Relaxed structures: Fm-3m KBr(100) on P-3m1 AgScSe2(10-10)

6 cells of KBr(100) on 5 of AgScSe2(10-10), with [001] along [0001]; the film is strained by +0.7% and −1.1% in the plane and +0.3% along its normal. The learned potential PET-MAD placed the film on the substrate, for up to three pairs of terminations. DFT then relaxed up to 6 Å on each side of the interface, with the rest of the substrate held and the rest of the film rigid, and the same atoms of each slab alone.

The interface (35 Ag, 36 Br, 36 K, 35 Sc and 70 Se atoms), relaxed in r2SCAN+rVV10:
212
Lattice="0 6.591 0 -19.4254 0 0 0 0 56" pbc="T T F"
Se -17.483 1.601 7.065
Se -13.598 1.601 7.065
Se -9.712 1.601 7.065
Se -5.827 1.601 7.065
Se -1.942 1.601 7.065
Sc -15.542 2.927 8.247
Sc -11.656 2.927 8.247
Sc -7.771 2.927 8.247
Sc -3.886 2.927 8.247
Sc -0.001 2.927 8.247
Ag -15.544 6.527 8.305
Ag -11.659 6.527 8.305
Ag -7.774 6.527 8.305
Ag -3.889 6.527 8.305
Ag -0.004 6.527 8.305
Se -17.485 4.685 9.159
Se -13.6 4.685 9.159
Se -9.715 4.685 9.159
Se -5.83 4.685 9.159
Se -1.944 4.685 9.159
Se -15.54 1.694 10.543
Se -11.655 1.694 10.543
Se -7.77 1.694 10.543
Se -3.885 1.694 10.543
Se 0 1.694 10.543
Sc -17.483 3.292 11.544
Sc -13.598 3.292 11.544
Sc -9.713 3.292 11.544
Sc -5.828 3.292 11.544
Sc -1.943 3.292 11.544
Ag -17.485 6.482 11.483
Ag -13.6 6.482 11.483
Ag -9.715 6.482 11.483
Ag -5.83 6.482 11.483
Ag -1.945 6.482 11.483
Se -15.54 4.833 12.656
Se -11.655 4.833 12.656
Se -7.77 4.833 12.656
Se -3.885 4.833 12.656
Se 0 4.833 12.656
Se -17.483 1.758 13.778
Se -13.598 1.758 13.778
Se -9.713 1.758 13.778
Se -5.828 1.758 13.778
Se -1.942 1.758 13.778
Ag -15.54 0 14.899
Ag -11.655 0 14.899
Ag -7.77 0 14.899
Ag -3.885 0 14.899
Ag 0 0 14.899
Sc -15.54 3.295 14.899
Sc -11.655 3.295 14.899
Sc -7.77 3.295 14.899
Sc -3.885 3.295 14.899
Sc 0 3.295 14.899
Se -17.483 4.833 16.021
Se -13.598 4.833 16.021
Se -9.713 4.833 16.021
Se -5.828 4.833 16.021
Se -1.942 4.833 16.021
Se -15.54 1.758 17.142
Se -11.655 1.758 17.142
Se -7.77 1.758 17.142
Se -3.885 1.758 17.142
Se 0 1.758 17.142
Ag -17.483 0 18.264
Ag -13.598 0 18.264
Ag -9.713 0 18.264
Ag -5.828 0 18.264
Ag -1.942 0 18.264
Sc -17.483 3.295 18.264
Sc -13.598 3.295 18.264
Sc -9.713 3.295 18.264
Sc -5.828 3.295 18.264
Sc -1.942 3.295 18.264
Se -15.54 4.833 19.385
Se -11.655 4.833 19.385
Se -7.77 4.833 19.385
Se -3.885 4.833 19.385
Se 0 4.833 19.385
Se -17.483 1.758 20.507
Se -13.598 1.758 20.507
Se -9.713 1.758 20.507
Se -5.828 1.758 20.507
Se -1.942 1.758 20.507
Ag -15.54 0 21.628
Ag -11.655 0 21.628
Ag -7.77 0 21.628
Ag -3.885 0 21.628
Ag 0 0 21.628
Sc -15.54 3.295 21.628
Sc -11.655 3.295 21.628
Sc -7.77 3.295 21.628
Sc -3.885 3.295 21.628
Sc 0 3.295 21.628
Se -17.483 4.833 22.75
Se -13.598 4.833 22.75
Se -9.713 4.833 22.75
Se -5.828 4.833 22.75
Se -1.942 4.833 22.75
Se -15.54 1.758 23.872
Se -11.655 1.758 23.872
Se -7.77 1.758 23.872
Se -3.885 1.758 23.872
Se 0 1.758 23.872
Sc -17.504 3.311 24.984
Sc -13.607 3.304 24.953
Sc -9.712 3.3 24.966
Sc -5.818 3.307 24.952
Sc -1.923 3.313 24.984
Ag -17.57 0.089 25.129
Ag -13.59 0.114 25.079
Ag -9.719 0.107 25.093
Ag -5.835 0.119 25.085
Ag -1.855 0.091 25.131
Se -15.543 4.93 25.938
Se -3.881 4.933 25.936
Se -11.65 4.882 25.987
Se -7.779 4.892 25.978
Se 0 4.833 26.091
Se -17.456 1.885 27.34
Se -1.972 1.89 27.342
Se -13.602 1.898 27.352
Se -9.711 1.857 27.364
Se -5.824 1.914 27.351
Sc -15.533 3.664 28.178
Sc -3.895 3.676 28.183
Ag -15.589 0.125 28.301
Ag -11.618 0.071 28.258
Ag -7.811 0.085 28.267
Ag -3.834 0.132 28.293
Sc -11.682 3.617 28.271
Sc -7.747 3.632 28.259
Ag -19.423 0.066 28.37
Sc -0.001 3.497 28.505
Se -9.717 4.873 29.447
Se -17.422 4.965 29.445
Se -13.613 5.05 29.365
Se -1.996 4.971 29.44
Se -5.822 5.076 29.352
Br -19.419 2.126 30.826
K -19.343 5.855 32.22
Br -12.804 2.828 32.428
Br -6.402 2.815 32.438
K -3.208 3.031 32.39
K -15.994 3.087 32.372
K -12.823 6.165 32.489
K -6.394 6.154 32.517
K -9.605 3.131 32.582
Br -16.127 6.41 32.655
Br -3.119 6.357 32.691
Br -9.604 6.461 32.741
Br -19.326 6.124 35.645
K -12.848 2.893 35.739
K -6.376 2.884 35.741
Br -3.08 2.948 35.714
Br -16.142 2.968 35.699
Br -9.614 2.993 35.838
Br -12.867 6.188 35.8
Br -6.365 6.18 35.814
K -3.154 6.236 35.839
K -16.076 6.255 35.82
K -19.323 2.829 35.895
K -9.615 6.282 35.872
Br -19.328 2.919 39.066
K -16.09 2.919 39.066
Br -12.853 2.919 39.066
K -9.615 2.919 39.066
Br -6.378 2.919 39.066
K -3.14 2.919 39.066
K -19.328 6.215 39.066
Br -16.09 6.215 39.066
K -12.853 6.215 39.066
Br -9.615 6.215 39.066
K -6.378 6.215 39.066
Br -3.14 6.215 39.066
K -19.328 2.919 42.349
Br -16.09 2.919 42.349
K -12.853 2.919 42.349
Br -9.615 2.919 42.349
K -6.378 2.919 42.349
Br -3.14 2.919 42.349
Br -19.328 6.215 42.349
K -16.09 6.215 42.349
Br -12.853 6.215 42.349
K -9.615 6.215 42.349
Br -6.378 6.215 42.349
K -3.14 6.215 42.349
Br -19.331 2.917 45.627
K -16.078 2.927 45.636
Br -12.856 2.917 45.627
K -9.603 2.927 45.636
Br -6.38 2.917 45.627
K -3.128 2.927 45.636
K -19.316 6.222 45.636
Br -16.093 6.213 45.627
K -12.841 6.222 45.636
Br -9.618 6.213 45.627
K -6.366 6.222 45.636
Br -3.143 6.213 45.627
K -19.326 2.919 48.897
Br -16.089 2.917 48.914
K -12.851 2.919 48.897
Br -9.614 2.917 48.914
K -6.376 2.919 48.897
Br -3.139 2.917 48.914
Br -19.326 6.212 48.914
K -16.089 6.214 48.897
Br -12.851 6.212 48.914
K -9.614 6.214 48.897
Br -6.376 6.212 48.914
K -3.138 6.214 48.897

The strained slab of Fm-3m KBr(100) alone (36 Br and 36 K atoms), relaxed in r2SCAN+rVV10:
72
Lattice="0 6.591 0 -19.4254 0 0 0 0 30.24" pbc="T T F"
Br -19.323 2.93 6.917
K -16.087 2.926 6.949
Br -12.851 2.93 6.92
K -9.615 2.927 6.945
Br -6.378 2.93 6.919
K -3.142 2.927 6.947
K -19.328 6.223 6.948
Br -16.092 6.223 6.915
K -12.852 6.223 6.945
Br -9.614 6.224 6.915
K -6.376 6.223 6.943
Br -3.137 6.223 6.915
K -19.327 2.922 10.187
Br -16.09 2.925 10.208
K -12.851 2.923 10.194
Br -9.615 2.925 10.207
K -6.377 2.923 10.194
Br -3.14 2.926 10.208
Br -19.327 6.221 10.209
K -16.089 6.22 10.195
Br -12.853 6.221 10.207
K -9.614 6.22 10.193
Br -6.377 6.221 10.206
K -3.139 6.221 10.194
Br -19.331 2.924 13.478
K -16.094 2.924 13.478
Br -12.856 2.924 13.478
K -9.619 2.924 13.478
Br -6.381 2.924 13.478
K -3.144 2.924 13.478
K -19.331 6.22 13.478
Br -16.094 6.22 13.478
K -12.856 6.22 13.478
Br -9.619 6.22 13.478
K -6.381 6.22 13.478
Br -3.144 6.22 13.478
K -19.331 2.924 16.761
Br -16.094 2.924 16.761
K -12.856 2.924 16.761
Br -9.619 2.924 16.761
K -6.381 2.924 16.761
Br -3.144 2.924 16.761
Br -19.331 6.22 16.761
K -16.094 6.22 16.761
Br -12.856 6.22 16.761
K -9.619 6.22 16.761
Br -6.381 6.22 16.761
K -3.144 6.22 16.761
Br -19.334 2.922 20.038
K -16.082 2.932 20.048
Br -12.859 2.922 20.038
K -9.607 2.932 20.048
Br -6.384 2.922 20.038
K -3.132 2.932 20.048
K -19.32 6.227 20.048
Br -16.097 6.218 20.038
K -12.845 6.227 20.048
Br -9.622 6.218 20.038
K -6.369 6.227 20.048
Br -3.147 6.218 20.038
K -19.33 2.924 23.309
Br -16.092 2.922 23.326
K -12.855 2.924 23.309
Br -9.617 2.922 23.326
K -6.38 2.924 23.309
Br -3.142 2.922 23.326
Br -19.33 6.217 23.326
K -16.092 6.219 23.309
Br -12.855 6.217 23.326
K -9.617 6.219 23.309
Br -6.38 6.217 23.326
K -3.142 6.219 23.309
